Relaxed crystal structures

(C6H10N2)Br2 (P-1), relaxed in r2SCAN+rVV10:
{"group": "P-1", "cell": {"a": 4.448, "b": 6.08, "c": 8.503, "alpha": 103.72, "beta": 103.68, "gamma": 101.65}, "sites": [["C", "2i", 0.0566, 0.2203, 0.1155], ["C", "2i", 0.1772, 0.8446, 0.0404], ["C", "2i", 0.2295, 0.064, 0.1535], ["H", "2i", 0.1035, 0.3915, 0.2063], ["H", "2i", 0.3167, 0.7257, 0.0732], ["H", "2i", 0.3691, 0.1658, 0.4172], ["H", "2i", 0.3671, 0.7018, 0.6622], ["H", "2i", 0.4017, 0.9882, 0.669], ["N", "2i", 0.4725, 0.1362, 0.3179], ["Br", "2i", 0.1922, 0.3062, 0.6391]]}

Si2C2H (P3m1), relaxed in r2SCAN+rVV10:
{"group": "P3m1", "cell": {"a": 3.082, "c": 12.37}, "sites": [["H", "1a", 0, 0, 0], ["C", "1a", 0, 0, 0.0891], ["Si", "1b", "1/3", "2/3", 0.1355], ["C", "1b", "1/3", "2/3", 0.2888], ["Si", "1c", "2/3", "1/3", 0.3387], ["C", "1c", "2/3", "1/3", 0.4919], ["Si", "1a", 0, 0, 0.5417], ["C", "1a", 0, 0, 0.6951], ["Si", "1b", "1/3", "2/3", 0.7439], ["H", "1b", "1/3", "2/3", 0.8648]]}

Si2C2H (P-3m1), relaxed in r2SCAN+rVV10:
{"group": "P-3m1", "cell": {"a": 3.093, "c": 12.342}, "sites": [["Si", "2c", 0, 0, 0.0962], ["C", "2d", "1/3", "2/3", 0.1477], ["Si", "2d", "1/3", "2/3", 0.3005], ["C", "2d", "2/3", "1/3", 0.3479], ["H", "2d", "2/3", "1/3", 0.4372]]}

Si7C7H4 (Amm2), relaxed in r2SCAN+rVV10:
{"group": "Amm2", "cell": {"a": 3.085, "b": 26.347, "c": 4.368}, "sites": [["Si", "2a", 0, 0, 0], ["C", "2b", 0.5, 0, 0.2498], ["Si", "4e", 0.5, 0.0583, 0.5005], ["C", "4d", 0, 0.0583, 0.75], ["Si", "4d", 0, 0.1166, 0.0012], ["C", "4e", 0.5, 0.1167, 0.2494], ["Si", "4e", 0.5, 0.1744, 0.5029], ["C", "4d", 0, 0.1736, 0.7433], ["H", "4e", 0.5, 0.2211, 0.3088], ["H", "4d", 0, 0.2082, 0.8848]]}

Si5C5H2 (P-3m1), relaxed in r2SCAN+rVV10:
{"group": "P-3m1", "cell": {"a": 3.079, "c": 29.859}, "sites": [["H", "2d", "1/3", "2/3", 0.0254], ["C", "2d", "1/3", "2/3", 0.0623], ["Si", "2d", "2/3", "1/3", 0.082], ["C", "2d", "2/3", "1/3", 0.1451], ["Si", "2c", 0, 0, 0.1662], ["C", "2c", 0, 0, 0.2293], ["Si", "2d", "1/3", "2/3", 0.2503], ["C", "2d", "1/3", "2/3", 0.3134], ["Si", "2d", "2/3", "1/3", 0.3346], ["C", "2d", "2/3", "1/3", 0.3979], ["Si", "2d", "1/3", "2/3", 0.4185], ["H", "2d", "1/3", "2/3", 0.4684]]}

Si5C5H2 (P3m1), relaxed in r2SCAN+rVV10:
{"group": "P3m1", "cell": {"a": 3.078, "c": 14.938}, "sites": [["H", "1a", 0, 0, 0], ["C", "1a", 0, 0, 0.0737], ["Si", "1c", "2/3", "1/3", 0.1126], ["C", "1c", "2/3", "1/3", 0.2399], ["Si", "1a", 0, 0, 0.2812], ["C", "1a", 0, 0, 0.4081], ["Si", "1b", "1/3", "2/3", 0.4494], ["C", "1b", "1/3", "2/3", 0.5763], ["Si", "1c", "2/3", "1/3", 0.6178], ["C", "1c", "2/3", "1/3", 0.7452], ["Si", "1b", "1/3", "2/3", 0.7855], ["H", "1b", "1/3", "2/3", 0.8857]]}

Si5C5H2 (Cmc21), relaxed in r2SCAN+rVV10:
{"group": "Cmc2_1", "cell": {"a": 3.082, "b": 35.573, "c": 4.362}, "sites": [["H", "4a", 0, 0.5214, 0.3088], ["H", "4a", 0, 0.031, 0.8862], ["Si", "4a", 0, 0.556, 0.5035], ["C", "4a", 0, 0.0565, 0.7442], ["Si", "4a", 0, 0.0988, 0.0019], ["C", "4a", 0, 0.5987, 0.2502], ["Si", "4a", 0, 0.642, 0.5012], ["C", "4a", 0, 0.142, 0.7508], ["Si", "4a", 0, 0.1852, 0.0008], ["C", "4a", 0, 0.6852, 0.2506], ["Si", "4a", 0, 0.7284, 0.5008], ["C", "4a", 0, 0.2284, 0.7506]]}
